Relaxed structures from a DFT study of CH3C(CH3)NC(CH3)N adsorbed on Al/Ni-terminated NiAl(110)

They can include metastable forms and reference structures, such as a clean host or a free molecule. Learned potentials proposed many of the starting structures, and made any amorphous part.

A slab (Al32C5H9N2Ni32), relaxed in rev-vdW-DF2 with the first 32 atoms held:
80
Lattice="9.9787 0 0 -3.3262 9.408 0 0 0 25" pbc="T T F"
Ni 0 0 6
Al 2.495 0 6
Ni 4.989 0 6
Al 7.484 0 6
Al -0.832 2.352 6
Ni 1.663 2.352 6
Al 4.158 2.352 6
Ni 6.652 2.352 6
Ni -1.663 4.704 6
Al 0.832 4.704 6
Ni 3.326 4.704 6
Al 5.821 4.704 6
Al -2.495 7.056 6
Ni 0 7.056 6
Al 2.495 7.056 6
Ni 4.989 7.056 6
Al 0.832 1.176 8.037
Ni 3.326 1.176 8.037
Al 5.821 1.176 8.037
Ni 8.316 1.176 8.037
Ni 0 3.528 8.037
Al 2.495 3.528 8.037
Ni 4.989 3.528 8.037
Al 7.484 3.528 8.037
Al -0.832 5.88 8.037
Ni 1.663 5.88 8.037
Al 4.158 5.88 8.037
Ni 6.653 5.88 8.037
Ni -1.663 8.232 8.037
Al 0.832 8.232 8.037
Ni 3.326 8.232 8.037
Al 5.821 8.232 8.037
Ni 9.97 0.001 10.025
Al -0.821 2.349 10.027
Ni -1.658 4.701 10.011
Al 0.829 4.707 10.047
Ni -0.003 7.049 10.002
Al 2.496 7.053 10.026
Ni 4.985 7.062 10.024
Al 7.482 7.055 10.049
Al 4.168 9.397 10.049
Al 2.491 0 10.067
Ni 4.992 0.03 10.083
Al 4.165 2.349 10.082
Ni 6.645 2.328 10.07
Ni 1.705 2.377 10.102
Ni 3.327 4.676 10.076
Al 5.828 4.708 10.054
Ni 8.358 1.192 11.964
Ni -0.019 3.519 11.951
Ni 4.998 3.629 12.023
Ni 1.666 5.894 11.953
Ni 6.673 5.897 11.985
Ni -1.677 8.195 11.986
Ni 3.333 8.176 11.964
Al 0.819 1.149 12.131
Ni 3.285 1.075 12.071
Al 7.511 3.549 12.125
Al -0.829 5.87 12.138
Al 4.173 5.898 12.146
Al 0.825 8.167 12.094
Al 5.967 1.063 12.192
Al 5.822 8.231 12.165
Al 2.418 3.593 12.277
N 4.713 2.066 13.161
C 3.748 1.93 14.072
N 2.87 3.063 14.192
H 1.713 5.494 14.607
H 0.835 9.329 14.671
H 0.51 4.241 14.866
C 3.762 0.842 15.118
C 2.521 3.632 15.315
C 1.439 4.661 15.287
H 2.748 0.631 15.487
H 4.409 1.094 15.973
H 1.241 5.067 16.287
H 4.253 3.108 16.5
C 3.197 3.373 16.629
H 2.705 2.565 17.196
H 3.135 4.281 17.244

A slab (Al32C5H9N2Ni32), relaxed in rev-vdW-DF2 with the first 32 atoms held:
80
Lattice="9.9787 0 0 -3.3262 9.408 0 0 0 25" pbc="T T F"
Ni 0 0 6
Al 2.495 0 6
Ni 4.989 0 6
Al 7.484 0 6
Al -0.832 2.352 6
Ni 1.663 2.352 6
Al 4.158 2.352 6
Ni 6.652 2.352 6
Ni -1.663 4.704 6
Al 0.832 4.704 6
Ni 3.326 4.704 6
Al 5.821 4.704 6
Al -2.495 7.056 6
Ni 0 7.056 6
Al 2.495 7.056 6
Ni 4.989 7.056 6
Al 0.832 1.176 8.037
Ni 3.326 1.176 8.037
Al 5.821 1.176 8.037
Ni 8.316 1.176 8.037
Ni 0 3.528 8.037
Al 2.495 3.528 8.037
Ni 4.989 3.528 8.037
Al 7.484 3.528 8.037
Al -0.832 5.88 8.037
Ni 1.663 5.88 8.037
Al 4.158 5.88 8.037
Ni 6.653 5.88 8.037
Ni -1.663 8.232 8.037
Al 0.832 8.232 8.037
Ni 3.326 8.232 8.037
Al 5.821 8.232 8.037
Ni 9.97 0.002 10.025
Al -0.82 2.351 10.029
Ni -1.659 4.701 10.011
Al 0.828 4.706 10.043
Ni -0.005 7.049 10.002
Al 2.495 7.052 10.026
Ni 4.984 7.062 10.024
Al 7.481 7.055 10.048
Al 4.168 9.397 10.049
Al 2.49 0.001 10.067
Ni 4.99 0.032 10.084
Al 4.166 2.349 10.083
Ni 6.645 2.329 10.071
Ni 1.706 2.378 10.103
Ni 3.325 4.675 10.077
Al 5.826 4.707 10.054
Ni 1.659 5.888 11.949
Ni 8.359 1.193 11.963
Ni -0.013 3.525 11.954
Ni 4.999 3.629 12.027
Ni 6.67 5.897 11.984
Ni -1.678 8.196 11.984
Ni 3.331 8.174 11.963
Ni 3.28 1.079 12.075
Al 0.818 1.152 12.133
Al 7.513 3.548 12.125
Al -0.834 5.872 12.137
Al 4.17 5.898 12.146
Al 0.824 8.166 12.089
Al 5.969 1.062 12.188
Al 5.82 8.231 12.164
Al 2.423 3.594 12.286
N 4.711 2.059 13.156
C 3.742 1.91 14.063
N 2.891 3.068 14.209
H 1.106 4.907 14.422
H 0.829 9.308 14.65
C 3.76 0.818 15.105
C 2.614 3.653 15.339
C 1.627 4.771 15.378
H 2.747 0.604 15.475
H 2.137 5.714 15.64
H 4.411 1.065 15.958
H 0.885 4.577 16.172
H 4.359 3.143 16.506
C 3.287 3.335 16.645
H 2.843 2.454 17.135
H 3.167 4.186 17.328

A slab (Al32C5H9N2Ni32), relaxed in rev-vdW-DF2 with the first 32 atoms held:
80
Lattice="9.9787 0 0 -3.3262 9.408 0 0 0 25" pbc="T T F"
Ni 0 0 6
Al 2.495 0 6
Ni 4.989 0 6
Al 7.484 0 6
Al -0.832 2.352 6
Ni 1.663 2.352 6
Al 4.158 2.352 6
Ni 6.652 2.352 6
Ni -1.663 4.704 6
Al 0.832 4.704 6
Ni 3.326 4.704 6
Al 5.821 4.704 6
Al -2.495 7.056 6
Ni 0 7.056 6
Al 2.495 7.056 6
Ni 4.989 7.056 6
Al 0.832 1.176 8.037
Ni 3.326 1.176 8.037
Al 5.821 1.176 8.037
Ni 8.316 1.176 8.037
Ni 0 3.528 8.037
Al 2.495 3.528 8.037
Ni 4.989 3.528 8.037
Al 7.484 3.528 8.037
Al -0.832 5.88 8.037
Ni 1.663 5.88 8.037
Al 4.158 5.88 8.037
Ni 6.653 5.88 8.037
Ni -1.663 8.232 8.037
Al 0.832 8.232 8.037
Ni 3.326 8.232 8.037
Al 5.821 8.232 8.037
Ni 4.999 0.005 10.004
Al -0.826 2.341 10.029
Ni 6.66 2.345 10.008
Ni 1.662 2.373 10.017
Al 4.16 2.355 10.047
Al 0.837 4.705 10.047
Ni 3.314 4.711 10.025
Al 5.814 4.693 10.05
Al 2.495 7.057 10.033
Al 4.158 9.406 10.043
Al 2.496 0.014 10.057
Ni -1.655 4.719 10.073
Al -2.493 7.05 10.092
Ni -0.034 7.057 10.092
Ni 5.009 7.062 10.07
Ni 6.643 9.351 10.111
Ni 8.327 1.173 11.948
Ni 3.362 1.207 11.986
Ni -0.002 3.49 11.966
Ni 4.978 3.501 11.985
Ni 6.53 5.806 12.033
Ni 1.697 5.89 11.968
Ni 3.328 8.23 11.958
Al 0.855 1.213 12.106
Al 5.838 1.177 12.141
Al 7.476 3.48 12.131
Al 0.907 8.264 12.11
Ni -1.541 8.354 12.09
Al 2.495 3.531 12.167
Al -0.711 5.779 12.178
Al 4.128 5.859 12.162
Al 5.741 8.219 12.299
N -2.078 6.699 13.088
C -2.109 7.706 14.004
N 6.554 8.224 14.207
H 4.062 8.631 14.607
H -0.203 7.109 14.751
H 7.761 0.893 15.118
C -1.068 7.689 15.101
C 6.123 8.973 15.189
C 4.657 9.235 15.304
H -0.714 8.684 15.388
H 1.137 0.832 15.68
H -1.474 7.178 15.993
C 0.333 0.28 16.192
H 4.341 9.017 16.339
H -0.28 1.001 16.747
H -2.525 9.012 16.921

A slab (Al32C5H9N2Ni32), relaxed in rev-vdW-DF2 with the first 32 atoms held:
80
Lattice="9.9787 0 0 -3.3262 9.408 0 0 0 25" pbc="T T F"
Ni 0 0 6
Al 2.495 0 6
Ni 4.989 0 6
Al 7.484 0 6
Al -0.832 2.352 6
Ni 1.663 2.352 6
Al 4.158 2.352 6
Ni 6.652 2.352 6
Ni -1.663 4.704 6
Al 0.832 4.704 6
Ni 3.326 4.704 6
Al 5.821 4.704 6
Al -2.495 7.056 6
Ni 0 7.056 6
Al 2.495 7.056 6
Ni 4.989 7.056 6
Al 0.832 1.176 8.037
Ni 3.326 1.176 8.037
Al 5.821 1.176 8.037
Ni 8.316 1.176 8.037
Ni 0 3.528 8.037
Al 2.495 3.528 8.037
Ni 4.989 3.528 8.037
Al 7.484 3.528 8.037
Al -0.832 5.88 8.037
Ni 1.663 5.88 8.037
Al 4.158 5.88 8.037
Ni 6.653 5.88 8.037
Ni -1.663 8.232 8.037
Al 0.832 8.232 8.037
Ni 3.326 8.232 8.037
Al 5.821 8.232 8.037
Ni 4.989 0.037 10.003
Al 7.501 0.009 10.034
Ni 6.651 2.334 9.993
Al 4.141 2.356 10.028
Al 5.81 4.71 10.027
Al 2.532 7.118 9.991
Ni 5.003 7.055 10.049
Al -0.837 9.391 10.043
Ni 6.658 9.387 10.028
Al -0.824 2.347 10.099
Ni 1.63 2.359 10.096
Ni -1.645 4.694 10.101
Al 0.811 4.669 10.134
Ni 3.307 4.737 10.073
Ni 0.007 7 10.112
Al 7.485 7.044 10.055
Ni 5.022 3.497 11.899
Ni 1.727 6.12 11.891
Ni 8.292 1.125 12.001
Ni 3.318 1.162 11.966
Ni 6.625 5.852 11.983
Ni -1.676 8.204 11.987
Ni 3.389 8.293 11.958
Al 2.553 3.45 12.117
Al 7.399 3.472 12.062
Al 0.825 8.312 12.109
Al 0.823 1.094 12.159
Al 5.807 1.167 12.171
Al -0.887 5.881 12.247
Al 5.819 8.194 12.205
Ni -0.156 3.329 12.303
Al 4.142 5.821 12.306
N 2.515 4.961 13.279
N 0.083 4.824 13.634
C 1.383 5.497 13.794
C -0.267 3.675 14.344
H 7.61 4.28 14.467
H 1.782 2.991 14.771
H 2.302 7.088 14.909
C 8.343 3.644 14.989
C 1.421 6.434 14.975
H 0.514 7.053 15.033
H 7.949 2.62 15.051
C 0.774 2.992 15.203
H 0.475 1.949 15.382
H 1.492 5.847 15.909
H 8.433 4.038 16.021
H 0.822 3.489 16.192
